Relaxed crystal structures

Ti4Ga2CN (P-3m1), relaxed in r2SCAN:
{"group": "P-3m1", "cell": {"a": 3.043, "c": 13.229}, "sites": [["Ti", "2d", "1/3", "2/3", 0.0868], ["Ti", "2d", "1/3", "2/3", 0.4151], ["Ga", "2d", "1/3", "2/3", 0.7482], ["C", "1a", 0, 0, 0], ["N", "1b", 0, 0, 0.5]]}

Ti4CNS2 (P-3m1), relaxed in r2SCAN:
{"group": "P-3m1", "cell": {"a": 3.201, "c": 11.098}, "sites": [["Ti", "2d", "1/3", "2/3", 0.0994], ["Ti", "2d", "1/3", "2/3", 0.4058], ["S", "2d", "1/3", "2/3", 0.7467], ["C", "1a", 0, 0, 0], ["N", "1b", 0, 0, 0.5]]}

Ti4CrTe2 (I4/mcm), relaxed in r2SCAN:
{"group": "I4/mcm", "cell": {"a": 10.425, "c": 4.886}, "sites": [["Ti", "16k", 0.0835, 0.2005, 0], ["Cr", "4a", 0, 0, 0.25], ["Te", "8h", 0.1455, 0.6455, 0]]}

TiTaSe (P4/nmm), relaxed in PBEsol:
{"group": "P4/nmm", "origin": 2, "cell": {"a": 3.327, "c": 9.703}, "sites": [["Ti", "2c", 0.25, 0.25, 0.2524], ["Ta", "2c", 0.25, 0.25, 0.922], ["Se", "2c", 0.25, 0.25, 0.6395]]}

Ti5Re4Cu (P4/mmm), relaxed in r2SCAN:
{"group": "P4/mmm", "cell": {"a": 3.123, "c": 15.274}, "sites": [["Ti", "1a", 0, 0, 0], ["Ti", "2g", 0, 0, 0.202], ["Ti", "2g", 0, 0, 0.3982], ["Re", "2h", 0.5, 0.5, 0.1011], ["Re", "2h", 0.5, 0.5, 0.3058], ["Cu", "1d", 0.5, 0.5, 0.5]]}
